Relaxed structures from a DFT study of the coincidence interface of Rh(111) with Al-terminated α-Al2O3(0001)

They can include metastable forms and reference structures, such as a clean host or a free molecule. Learned potentials proposed many of the starting structures, and made any amorphous part.

A slab (Al32O48Rh84), relaxed in r2SCAN with the first 164 atoms held:
164
Lattice="8.0621 4.6547 0 -8.0621 4.6547 0 0 0 32.3132" pbc="T T F"
Rh -2.69 1.553 5.006
Rh -4.034 3.88 5.006
Rh -0.003 1.553 5.006
Rh 2.684 1.553 5.006
Rh -6.721 3.88 5.006
Rh -1.347 3.88 5.006
Rh 1.341 3.88 5.006
Rh 4.028 3.88 5.006
Rh 6.715 3.88 5.006
Rh -2.69 6.207 5.006
Rh -0.003 6.208 5.006
Rh 2.684 6.207 5.006
Rh -1.346 0.777 7.157
Rh 1.34 0.777 7.157
Rh -5.377 3.104 7.157
Rh -2.691 3.104 7.157
Rh -0.003 3.105 7.157
Rh 2.685 3.104 7.157
Rh 5.371 3.104 7.157
Rh -4.034 5.432 7.157
Rh -1.346 5.432 7.157
Rh 1.34 5.431 7.157
Rh 4.028 5.432 7.157
Rh -0.003 7.76 7.157
Rh -0.003 0.001 9.336
Rh -4.034 2.329 9.336
Rh -1.347 2.329 9.334
Rh 1.341 2.329 9.332
Rh 4.028 2.329 9.336
Rh -5.378 4.656 9.334
Rh -2.69 4.656 9.332
Rh -0.003 4.656 9.336
Rh 2.684 4.656 9.334
Rh 5.372 4.656 9.332
Rh -1.347 6.983 9.334
Rh 1.341 6.983 9.332
Rh -2.69 1.553 11.538
Rh -0.003 1.553 11.538
Rh 2.684 1.553 11.538
Rh -6.721 3.88 11.538
Rh -4.034 3.88 11.538
Rh -1.347 3.88 11.538
Rh 1.341 3.88 11.538
Rh 4.028 3.88 11.538
Rh 6.715 3.88 11.538
Rh -2.69 6.208 11.538
Rh -0.003 6.208 11.538
Rh 2.684 6.207 11.538
Rh -1.346 0.777 13.742
Rh 1.34 0.776 13.742
Rh -5.377 3.104 13.742
Rh -2.691 3.103 13.742
Rh -0.004 3.106 13.742
Rh 2.685 3.104 13.742
Rh 5.371 3.103 13.742
Rh -4.035 5.433 13.742
Rh -1.346 5.432 13.742
Rh 1.34 5.431 13.742
Rh 4.027 5.433 13.742
Rh -0.004 7.76 13.742
Rh -0.003 0.001 15.944
Rh -4.034 2.329 15.944
Rh -1.347 2.329 15.905
Rh 1.341 2.329 15.897
Rh 4.028 2.329 15.944
Rh -5.378 4.656 15.905
Rh -2.69 4.656 15.897
Rh -0.003 4.656 15.944
Rh 2.684 4.656 15.905
Rh 5.372 4.656 15.897
Rh -1.347 6.983 15.905
Rh 1.341 6.983 15.897
Rh 2.616 1.516 18.099
Rh -0.001 1.63 18.099
Rh -1.415 3.844 18.099
Rh 1.406 3.84 18.099
Rh 6.647 3.844 18.099
Rh -4.032 3.957 18.099
Rh 4.03 3.957 18.099
Rh -2.625 6.167 18.099
Rh 2.616 6.171 18.099
Rh 5.437 6.167 18.099
Rh -0.001 6.285 18.099
Rh 1.406 8.494 18.099
Al -0.003 0.001 20.052
Al -4.034 2.329 20.052
Al 4.028 2.329 20.052
Al -0.003 4.656 20.052
O 2.585 1.538 20.56
O 0.034 1.646 20.56
O 1.403 3.802 20.56
O -1.446 3.865 20.56
O 6.616 3.865 20.56
O -3.998 3.974 20.56
O 4.065 3.974 20.56
O -2.628 6.129 20.56
O 5.434 6.129 20.56
O 2.585 6.192 20.56
O 0.034 6.301 20.56
O 1.403 8.456 20.56
Al -1.347 2.329 21.482
Al -5.378 4.656 21.482
Al 2.684 4.656 21.482
Al -1.347 6.983 21.482
Al 1.341 2.329 21.74
Al -2.69 4.656 21.74
Al 5.372 4.656 21.74
Al 1.341 6.983 21.74
O -1.352 0.88 22.73
O -0.089 3.049 22.73
O -2.599 3.057 22.73
O -5.383 3.207 22.73
O 2.679 3.207 22.73
O -6.63 5.385 22.73
O -4.12 5.376 22.73
O 1.432 5.385 22.73
O 3.942 5.376 22.73
O -1.352 5.534 22.73
O -2.599 7.712 22.73
O -0.089 7.704 22.73
Al -0.003 0.001 23.611
Al -4.034 2.329 23.611
Al 4.028 2.329 23.611
Al -0.003 4.656 23.611
Al -1.347 2.329 24.052
Al -5.378 4.656 24.052
Al 2.684 4.656 24.052
Al -1.347 6.983 24.052
O -0.004 1.454 24.94
O -2.776 1.603 24.94
O 2.77 1.602 24.94
O -4.035 3.781 24.94
O 4.027 3.781 24.94
O -6.807 3.93 24.94
O -1.261 3.929 24.94
O 1.255 3.93 24.94
O 6.801 3.929 24.94
O -0.004 6.108 24.94
O -2.776 6.258 24.94
O 2.77 6.257 24.94
Al 1.341 2.329 25.949
Al -2.69 4.656 25.949
Al 5.372 4.656 25.949
Al 1.341 6.983 25.949
Al -0.003 0.001 26.204
Al -4.034 2.329 26.204
Al 4.028 2.329 26.204
Al -0.003 4.656 26.204
O 1.266 0.864 27.118
O 2.646 2.996 27.118
O 0.11 3.125 27.118
O -2.765 3.192 27.118
O 5.297 3.192 27.118
O -1.385 5.324 27.118
O 6.677 5.324 27.118
O -3.921 5.453 27.118
O 1.266 5.519 27.118
O 4.141 5.453 27.118
O 2.646 7.651 27.118
O 0.11 7.78 27.118
Al -1.347 2.329 27.326
Al -5.378 4.656 27.326
Al 2.684 4.656 27.326
Al -1.347 6.983 27.326

A slab (Al32O48Rh84), relaxed in r2SCAN with the first 164 atoms held:
164
Lattice="8.0621 4.6547 0 -8.0621 4.6547 0 0 0 32.329" pbc="T T F"
Rh -5.377 3.106 5
Rh 4.029 5.434 5
Rh -1.346 0.779 5
Rh 1.341 0.779 5
Rh -2.69 3.106 5
Rh -0.002 3.107 5
Rh 2.685 3.106 5
Rh 5.372 3.106 5
Rh -4.033 5.434 5
Rh -1.346 5.433 5
Rh 1.341 5.433 5
Rh -0.002 7.761 5
Rh -0.002 0.003 7.147
Rh -4.033 2.331 7.147
Rh 4.029 2.331 7.147
Rh -0.002 4.658 7.147
Rh -1.346 2.331 7.154
Rh 1.341 2.331 7.153
Rh -5.377 4.658 7.154
Rh -2.69 4.658 7.153
Rh 2.685 4.658 7.154
Rh 5.372 4.658 7.153
Rh -1.346 6.985 7.154
Rh 1.341 6.985 7.153
Rh -2.691 1.555 9.328
Rh -0.002 1.553 9.328
Rh 2.686 1.556 9.328
Rh -6.722 3.883 9.328
Rh -4.033 3.881 9.328
Rh -1.345 3.883 9.328
Rh 1.34 3.883 9.328
Rh 4.029 3.881 9.328
Rh 6.717 3.883 9.328
Rh -2.691 6.21 9.328
Rh -0.002 6.208 9.328
Rh 2.686 6.21 9.328
Rh -1.346 0.779 11.532
Rh 1.341 0.779 11.532
Rh -5.377 3.106 11.532
Rh -2.69 3.106 11.532
Rh -0.002 3.106 11.532
Rh 2.685 3.106 11.532
Rh 5.372 3.106 11.532
Rh -4.033 5.434 11.532
Rh -1.346 5.434 11.532
Rh 1.341 5.434 11.532
Rh 4.029 5.434 11.532
Rh -0.002 7.761 11.532
Rh -0.002 0.003 13.726
Rh -4.033 2.331 13.726
Rh -1.346 2.331 13.742
Rh 1.341 2.331 13.741
Rh 4.029 2.331 13.726
Rh -5.377 4.658 13.742
Rh -2.69 4.658 13.741
Rh -0.002 4.658 13.726
Rh 2.685 4.658 13.742
Rh 5.372 4.658 13.741
Rh -1.346 6.985 13.742
Rh 1.341 6.985 13.741
Rh -0.001 1.54 15.909
Rh -2.704 1.561 15.909
Rh 2.697 1.564 15.909
Rh -6.735 3.888 15.909
Rh -4.032 3.867 15.909
Rh -1.334 3.891 15.909
Rh 1.327 3.888 15.909
Rh 4.03 3.867 15.909
Rh 6.728 3.891 15.909
Rh -2.704 6.215 15.909
Rh -0.001 6.194 15.909
Rh 2.697 6.218 15.909
Rh -1.38 0.802 18.091
Rh 1.378 0.797 18.091
Rh -5.411 3.129 18.091
Rh -2.653 3.124 18.091
Rh -0.005 3.066 18.091
Rh 2.652 3.129 18.091
Rh 5.409 3.124 18.091
Rh -4.036 5.393 18.091
Rh 4.026 5.393 18.091
Rh -1.38 5.456 18.091
Rh 1.378 5.451 18.091
Rh -0.005 7.721 18.091
Al -0.002 0.003 20.092
Al -4.033 2.331 20.092
Al 4.029 2.331 20.092
Al -0.002 4.658 20.092
O -1.41 0.858 20.583
O -0.039 3.011 20.583
O -2.589 3.122 20.583
O -5.441 3.186 20.583
O 2.621 3.186 20.583
O -4.07 5.338 20.583
O 3.992 5.338 20.583
O -6.62 5.449 20.583
O 1.442 5.449 20.583
O -1.41 5.513 20.583
O -0.039 7.666 20.583
O -2.589 7.777 20.583
Al 1.341 2.331 21.504
Al -2.69 4.658 21.504
Al 5.372 4.658 21.504
Al 1.341 6.985 21.504
Al -1.346 2.331 21.762
Al -5.377 4.658 21.762
Al 2.685 4.658 21.762
Al -1.346 6.985 21.762
O 0.084 1.61 22.753
O 2.594 1.602 22.753
O 1.346 3.78 22.753
O -3.947 3.937 22.753
O -1.437 3.929 22.753
O 4.115 3.937 22.753
O 6.625 3.929 22.753
O -2.685 6.107 22.753
O 5.377 6.107 22.753
O 0.084 6.265 22.753
O 2.594 6.257 22.753
O 1.346 8.435 22.753
Al -0.002 0.003 23.635
Al -4.033 2.331 23.635
Al 4.029 2.331 23.635
Al -0.002 4.658 23.635
Al 1.341 2.331 24.075
Al -2.69 4.658 24.075
Al 5.372 4.658 24.075
Al 1.341 6.985 24.075
O -1.26 0.729 24.963
O 1.255 0.73 24.963
O -5.291 3.056 24.963
O -2.776 3.057 24.963
O 2.771 3.056 24.963
O 5.286 3.057 24.963
O -0.002 3.206 24.963
O -1.26 5.384 24.963
O 1.255 5.384 24.963
O -4.033 5.533 24.963
O 4.029 5.533 24.963
O -0.002 7.86 24.963
Al -1.346 2.331 25.972
Al -5.377 4.658 25.972
Al 2.685 4.658 25.972
Al -1.346 6.985 25.972
Al -0.002 0.003 26.227
Al -4.033 2.331 26.227
Al 4.029 2.331 26.227
Al -0.002 4.658 26.227
O -0.115 1.534 27.141
O -2.651 1.663 27.141
O -1.272 3.795 27.141
O -4.146 3.861 27.141
O 3.916 3.861 27.141
O -6.682 3.99 27.141
O 1.38 3.99 27.141
O -5.303 6.122 27.141
O 2.759 6.122 27.141
O -0.115 6.189 27.141
O -2.651 6.317 27.141
O -1.272 8.45 27.141
Al 1.341 2.331 27.349
Al -2.69 4.658 27.349
Al 5.372 4.658 27.349
Al 1.341 6.985 27.349

A slab (Al32O48Rh88), relaxed in r2SCAN with the first 168 atoms held:
168
Lattice="8.0621 4.6547 0 -8.0621 4.6547 0 0 0 33.3173" pbc="T T F"
Rh 2.685 6.208 5.008
Rh 1.34 8.532 5.008
Rh 0 1.551 5.008
Rh 2.685 1.554 5.008
Rh -4.031 3.878 5.008
Rh -1.346 3.881 5.008
Rh 1.34 3.878 5.008
Rh 4.031 3.878 5.008
Rh 6.716 3.881 5.008
Rh -2.691 6.205 5.008
Rh 0 6.205 5.008
Rh 5.371 6.205 5.008
Rh 1.341 0.776 7.16
Rh -2.69 3.104 7.16
Rh -0.001 3.103 7.16
Rh 2.685 3.102 7.16
Rh 5.372 3.104 7.16
Rh -4.032 5.431 7.16
Rh -1.346 5.43 7.16
Rh 1.341 5.431 7.16
Rh 4.03 5.431 7.16
Rh 6.716 5.43 7.16
Rh -0.001 7.758 7.16
Rh 2.685 7.757 7.16
Rh -1.346 2.327 9.33
Rh 1.342 2.327 9.342
Rh 4.029 2.327 9.34
Rh -5.377 4.655 9.33
Rh -2.689 4.655 9.342
Rh -0.002 4.655 9.34
Rh 2.685 4.655 9.33
Rh 5.373 4.655 9.342
Rh 8.06 4.655 9.34
Rh -1.346 6.982 9.33
Rh 1.342 6.982 9.342
Rh 4.029 6.982 9.34
Rh -0.001 1.551 11.541
Rh 2.686 1.552 11.541
Rh -4.032 3.878 11.541
Rh -1.346 3.88 11.541
Rh 1.341 3.879 11.541
Rh 4.03 3.878 11.541
Rh 6.717 3.88 11.541
Rh -2.69 6.206 11.541
Rh -0.001 6.206 11.541
Rh 2.686 6.207 11.541
Rh 5.372 6.206 11.541
Rh 1.341 8.533 11.541
Rh 1.341 0.776 13.735
Rh -2.69 3.104 13.735
Rh -0.001 3.104 13.735
Rh 2.686 3.102 13.735
Rh 5.372 3.104 13.735
Rh -4.032 5.431 13.735
Rh -1.345 5.429 13.735
Rh 1.341 5.431 13.735
Rh 4.03 5.431 13.735
Rh 6.717 5.429 13.735
Rh -0.001 7.759 13.735
Rh 2.686 7.756 13.735
Rh -1.346 2.327 15.906
Rh 1.342 2.327 15.938
Rh 4.029 2.327 15.93
Rh -5.377 4.655 15.906
Rh -2.689 4.655 15.938
Rh -0.002 4.655 15.93
Rh 2.685 4.655 15.906
Rh 5.373 4.655 15.938
Rh 8.06 4.655 15.93
Rh -1.346 6.982 15.906
Rh 1.342 6.982 15.938
Rh 4.029 6.982 15.93
Rh 0.06 1.506 18.128
Rh 2.694 1.628 18.128
Rh -3.971 3.833 18.128
Rh 1.271 3.848 18.128
Rh 4.091 3.833 18.128
Rh -1.337 3.955 18.128
Rh 6.725 3.955 18.128
Rh -2.76 6.176 18.128
Rh 0.06 6.16 18.128
Rh 5.302 6.176 18.128
Rh 2.694 6.283 18.128
Rh 1.271 8.503 18.128
Rh -1.346 2.327 20.02
Rh -5.377 4.655 20.02
Rh 2.685 4.655 20.02
Rh -1.346 6.982 20.02
Al 4.029 2.327 20.692
Al -0.002 4.655 20.692
Al 8.06 4.655 20.692
Al 4.029 6.982 20.692
O -1.338 0.842 21.571
O -2.636 3.063 21.571
O -0.063 3.077 21.571
O -5.369 3.169 21.571
O 2.693 3.169 21.571
O -6.667 5.391 21.571
O -4.094 5.404 21.571
O 1.395 5.391 21.571
O 3.968 5.404 21.571
O -1.338 5.496 21.571
O -2.636 7.718 21.571
O -0.063 7.732 21.571
Al 1.342 2.327 22.44
Al -2.689 4.655 22.44
Al 5.373 4.655 22.44
Al 1.342 6.982 22.44
Al -1.346 2.327 22.84
Al -5.377 4.655 22.84
Al 2.685 4.655 22.84
Al -1.346 6.982 22.84
O 0.096 1.612 23.74
O 2.584 1.606 23.74
O 1.345 3.764 23.74
O -3.935 3.939 23.74
O -1.447 3.934 23.74
O 4.127 3.939 23.74
O 6.615 3.934 23.74
O -2.686 6.091 23.74
O 5.376 6.091 23.74
O 0.096 6.267 23.74
O 2.584 6.261 23.74
O 1.345 8.418 23.74
Al 4.029 2.327 24.608
Al -0.002 4.655 24.608
Al 8.06 4.655 24.608
Al 4.029 6.982 24.608
Al 1.342 2.327 25.053
Al -2.689 4.655 25.053
Al 5.373 4.655 25.053
Al 1.342 6.982 25.053
O -1.259 0.728 25.942
O 1.257 0.725 25.942
O -5.29 3.055 25.942
O -2.775 3.052 25.942
O 2.772 3.055 25.942
O 5.288 3.052 25.942
O -0.004 3.203 25.942
O -1.259 5.382 25.942
O 1.257 5.379 25.942
O -4.035 5.53 25.942
O 4.028 5.53 25.942
O -0.004 7.857 25.942
Al -1.346 2.327 26.953
Al -5.377 4.655 26.953
Al 2.685 4.655 26.953
Al -1.346 6.982 26.953
Al 4.029 2.327 27.204
Al -0.002 4.655 27.204
Al 8.06 4.655 27.204
Al 4.029 6.982 27.204
O -0.114 1.53 28.12
O -2.651 1.659 28.12
O -1.271 3.792 28.12
O -4.145 3.858 28.12
O 3.917 3.858 28.12
O -6.683 3.987 28.12
O 1.38 3.987 28.12
O -5.302 6.12 28.12
O 2.76 6.12 28.12
O -0.114 6.185 28.12
O -2.651 6.314 28.12
O -1.271 8.447 28.12
Al 1.342 2.327 28.329
Al -2.689 4.655 28.329
Al 5.373 4.655 28.329
Al 1.342 6.982 28.329

A slab (Al32O48Rh83), relaxed in r2SCAN with the first 163 atoms held:
163
Lattice="8.0621 4.6547 0 -8.0621 4.6547 0 0 0 32.2418" pbc="T T F"
Rh -4.03 3.814 5.008
Rh -5.374 6.141 5.009
Rh 0.001 1.487 5.011
Rh -1.343 3.814 5.009
Rh 1.344 3.814 5.009
Rh 4.032 3.814 5.011
Rh -2.687 6.142 5.009
Rh 0 6.142 5.011
Rh 2.688 6.141 5.009
Rh 5.376 6.141 5.009
Rh -1.343 8.468 5.009
Rh 1.344 8.469 5.009
Rh -2.687 3.038 7.158
Rh 0 3.039 7.162
Rh 2.689 3.038 7.163
Rh -6.719 5.366 7.162
Rh -4.031 5.367 7.159
Rh -1.342 5.366 7.162
Rh 1.344 5.366 7.162
Rh 4.031 5.366 7.162
Rh 6.719 5.366 7.162
Rh -2.687 7.693 7.163
Rh 0.001 7.694 7.162
Rh 2.688 7.693 7.158
Rh -1.342 2.263 9.339
Rh 1.345 2.262 9.336
Rh -5.373 4.589 9.336
Rh -2.688 4.59 9.335
Rh 0 4.59 9.339
Rh 2.687 4.591 9.337
Rh 5.375 4.591 9.336
Rh -4.031 6.919 9.34
Rh -1.344 6.917 9.337
Rh 1.342 6.917 9.338
Rh 4.031 6.919 9.337
Rh 0.001 9.245 9.339
Rh 0.004 1.485 11.55
Rh -4.031 3.815 11.542
Rh -1.344 3.813 11.538
Rh 1.343 3.815 11.538
Rh 4.031 3.821 11.548
Rh -5.374 6.143 11.537
Rh -2.688 6.143 11.537
Rh -0.005 6.14 11.55
Rh 2.685 6.142 11.537
Rh 5.377 6.142 11.536
Rh -1.343 8.469 11.538
Rh 1.344 8.468 11.538
Rh -2.69 3.04 13.739
Rh -0.003 3.045 13.747
Rh 2.686 3.035 13.741
Rh -6.719 5.366 13.737
Rh -4.031 5.366 13.739
Rh -1.344 5.366 13.738
Rh 1.346 5.368 13.746
Rh 4.031 5.368 13.737
Rh 6.716 5.368 13.746
Rh -2.685 7.689 13.741
Rh 0.002 7.699 13.746
Rh 2.69 7.695 13.738
Rh -1.356 2.277 15.915
Rh 1.343 2.26 15.898
Rh -5.344 4.579 15.928
Rh -2.72 4.578 15.926
Rh -0.007 4.6 15.941
Rh 2.692 4.592 15.902
Rh 5.37 4.592 15.894
Rh -4.031 6.912 15.94
Rh -1.345 6.914 15.908
Rh 1.354 6.931 15.904
Rh 0.005 9.255 15.94
Rh 4.031 6.944 15.954
Rh -0.001 1.584 18.079
Rh -1.478 3.784 18.087
Rh 1.411 3.768 18.096
Rh 4.032 3.905 18.083
Rh -5.418 6.082 18.064
Rh -2.65 6.073 18.071
Rh 2.627 6.124 18.077
Rh 5.433 6.117 18.079
Rh 0.005 6.238 18.077
Rh -1.415 8.424 18.097
Rh 1.467 8.437 18.081
Al -4.028 2.417 19.896
Al -0.006 4.643 19.988
Al -4.033 6.954 20
Al 0.01 9.297 19.987
O 2.577 1.522 20.489
O 0.031 1.637 20.486
O -1.453 3.849 20.471
O 1.411 3.794 20.482
O 6.619 3.856 20.481
O -3.987 3.982 20.546
O 4.069 3.954 20.483
O -2.613 6.114 20.48
O 5.412 6.139 20.457
O 2.617 6.203 20.46
O 0.043 6.292 20.489
O 1.421 8.443 20.478
Al -1.36 2.318 21.4
Al -5.367 4.645 21.421
Al 2.696 4.663 21.392
Al -1.342 6.974 21.411
Al 1.341 2.323 21.671
Al -2.701 4.643 21.676
Al 5.367 4.656 21.653
Al 1.355 6.977 21.662
O -1.354 0.871 22.643
O -0.09 3.046 22.647
O 1.436 5.38 22.642
O 3.944 5.373 22.649
O -2.598 7.706 22.65
O -0.086 7.698 22.649
O -2.591 3.047 22.666
O -5.392 3.201 22.673
O 2.683 3.205 22.651
O -6.633 5.379 22.655
O -4.121 5.379 22.675
O -1.35 5.525 22.653
Al 4.029 2.33 23.54
Al 0 4.651 23.532
Al 4.028 6.979 23.533
Al -0.005 9.305 23.533
Al -1.348 2.326 23.974
Al -5.377 4.653 23.983
Al 2.686 4.652 23.971
Al -1.347 6.978 23.977
O -0.005 1.45 24.86
O 2.769 1.601 24.87
O -4.034 3.777 24.869
O 4.028 3.778 24.862
O -1.26 3.927 24.864
O 1.255 3.927 24.857
O -0.001 6.104 24.858
O -2.775 6.256 24.868
O 2.771 6.25 24.863
O 5.286 6.252 24.864
O -1.261 8.58 24.86
O 1.253 8.582 24.867
Al 1.34 2.326 25.872
Al -2.691 4.653 25.875
Al 5.372 4.653 25.872
Al 1.341 6.979 25.871
Al 4.027 2.325 26.131
Al -0.004 4.653 26.124
Al 8.059 4.652 26.127
Al 4.028 6.98 26.127
O 1.265 0.862 27.042
O 2.644 2.996 27.041
O 0.109 3.123 27.038
O -2.765 3.188 27.043
O 5.297 3.189 27.043
O -1.384 5.321 27.04
O 6.677 5.32 27.04
O -3.922 5.45 27.046
O 4.141 5.449 27.042
O 1.265 5.516 27.038
O 2.645 7.647 27.041
O 0.108 7.775 27.04
Al -1.346 2.325 27.246
Al -5.379 4.652 27.249
Al 2.684 4.655 27.251
Al -1.348 6.98 27.252

A slab (Al32O48Rh84), relaxed in r2SCAN with the first 2 atoms held:
164
Lattice="8.0621 4.6547 0 -8.0621 4.6547 0 0 0 43.36" pbc="T T F"
O -4.035 3.782 11.39
Rh -1.346 0.777 25.917
Al -0.002 0.001 6.794
Al -4.033 2.328 6.794
Al 4.029 2.328 6.794
Al -0.002 4.655 6.794
O 2.572 1.532 6.998
O 0.037 1.661 6.998
O 1.416 3.792 6.998
O -1.459 3.859 6.998
O 6.603 3.859 6.998
O -3.994 3.988 6.998
O 4.068 3.988 6.998
O -2.615 6.119 6.998
O 5.447 6.119 6.998
O 2.572 6.187 6.998
O 0.037 6.315 6.998
O 1.416 8.446 6.998
Al -1.346 2.328 7.908
Al -5.377 4.655 7.908
Al 2.685 4.655 7.908
Al -1.346 6.983 7.908
Al 1.342 2.328 8.168
Al -2.689 4.655 8.168
Al 5.373 4.655 8.168
Al 1.342 6.983 8.168
O -1.343 0.875 9.175
O -2.606 3.053 9.175
O -0.088 3.057 9.175
O -5.375 3.202 9.175
O 2.688 3.202 9.175
O -6.637 5.38 9.175
O -4.119 5.384 9.175
O 1.425 5.38 9.175
O 3.943 5.384 9.175
O -1.343 5.529 9.175
O -2.606 7.708 9.175
O -0.088 7.711 9.175
Al -0.002 0.001 10.077
Al -4.033 2.328 10.077
Al 4.029 2.328 10.077
Al -0.002 4.655 10.077
Al -1.346 2.328 10.489
Al -5.377 4.655 10.489
Al 2.685 4.655 10.489
Al -1.346 6.983 10.489
O -0.004 1.454 11.39
O -2.773 1.603 11.39
O 2.771 1.599 11.39
O 4.027 3.782 11.39
O -6.804 3.931 11.39
O -1.26 3.927 11.39
O 1.258 3.931 11.39
O 6.802 3.927 11.39
O -0.004 6.109 11.39
O -2.773 6.258 11.39
O 2.771 6.254 11.39
Al 1.342 2.328 12.398
Al -2.689 4.655 12.398
Al 5.373 4.655 12.398
Al 1.342 6.983 12.398
Al -0.002 0.001 12.658
Al -4.033 2.328 12.658
Al 4.029 2.328 12.658
Al -0.002 4.655 12.658
O 1.267 0.865 13.568
O 2.646 2.995 13.568
O 0.111 3.124 13.568
O -2.764 3.192 13.568
O 5.298 3.192 13.568
O -1.385 5.323 13.568
O 6.677 5.323 13.568
O -3.92 5.452 13.568
O 1.267 5.519 13.568
O 4.142 5.452 13.568
O 2.646 7.65 13.568
O 0.111 7.779 13.568
Al -1.346 2.328 13.772
Al -5.377 4.655 13.772
Al 2.685 4.655 13.772
Al -1.346 6.983 13.772
Rh -2.689 1.552 23.766
Rh -0.002 1.552 23.766
Rh 2.685 1.552 23.766
Rh -6.72 3.88 23.766
Rh -4.033 3.88 23.766
Rh -1.346 3.88 23.766
Rh 1.342 3.88 23.766
Rh 4.029 3.88 23.766
Rh 6.716 3.88 23.766
Rh -2.689 6.207 23.766
Rh -0.002 6.207 23.766
Rh 2.685 6.207 23.766
Rh 1.342 0.777 25.917
Rh -5.377 3.104 25.917
Rh -2.689 3.104 25.917
Rh -0.002 3.104 25.917
Rh 2.685 3.104 25.917
Rh 5.373 3.104 25.917
Rh -4.033 5.431 25.917
Rh -1.346 5.431 25.917
Rh 1.342 5.431 25.917
Rh 4.029 5.431 25.917
Rh -0.002 7.758 25.917
Rh -0.002 0.001 28.094
Rh -4.033 2.328 28.094
Rh -1.346 2.328 28.094
Rh 1.342 2.328 28.094
Rh 4.029 2.328 28.094
Rh -5.377 4.655 28.094
Rh -2.689 4.655 28.094
Rh -0.002 4.655 28.094
Rh 2.685 4.655 28.094
Rh 5.373 4.655 28.094
Rh -1.346 6.983 28.094
Rh 1.342 6.983 28.094
Rh -2.689 1.552 30.298
Rh -0.002 1.552 30.298
Rh 2.685 1.552 30.298
Rh -6.72 3.88 30.298
Rh -4.033 3.88 30.298
Rh -1.346 3.88 30.298
Rh 1.342 3.88 30.298
Rh 4.029 3.88 30.298
Rh 6.716 3.88 30.298
Rh -2.689 6.207 30.298
Rh -0.002 6.207 30.298
Rh 2.685 6.207 30.298
Rh -1.346 0.777 32.501
Rh 1.342 0.777 32.501
Rh -5.377 3.104 32.501
Rh -2.689 3.104 32.501
Rh -0.002 3.104 32.501
Rh 2.685 3.104 32.501
Rh 5.373 3.104 32.501
Rh -4.033 5.431 32.501
Rh -1.346 5.431 32.501
Rh 1.342 5.431 32.501
Rh 4.029 5.431 32.501
Rh -0.002 7.758 32.501
Rh -0.002 0.001 34.678
Rh -4.033 2.328 34.678
Rh -1.346 2.328 34.678
Rh 1.342 2.328 34.678
Rh 4.029 2.328 34.678
Rh -5.377 4.655 34.678
Rh -2.689 4.655 34.678
Rh -0.002 4.655 34.678
Rh 2.685 4.655 34.678
Rh 5.373 4.655 34.678
Rh -1.346 6.983 34.678
Rh 1.342 6.983 34.678
Rh -2.689 1.552 36.829
Rh -0.002 1.552 36.829
Rh 2.685 1.552 36.829
Rh -6.72 3.88 36.829
Rh -4.033 3.88 36.829
Rh -1.346 3.88 36.829
Rh 1.342 3.88 36.829
Rh 4.029 3.88 36.829
Rh 6.716 3.88 36.829
Rh -2.689 6.207 36.829
Rh -0.002 6.207 36.829
Rh 2.685 6.207 36.829
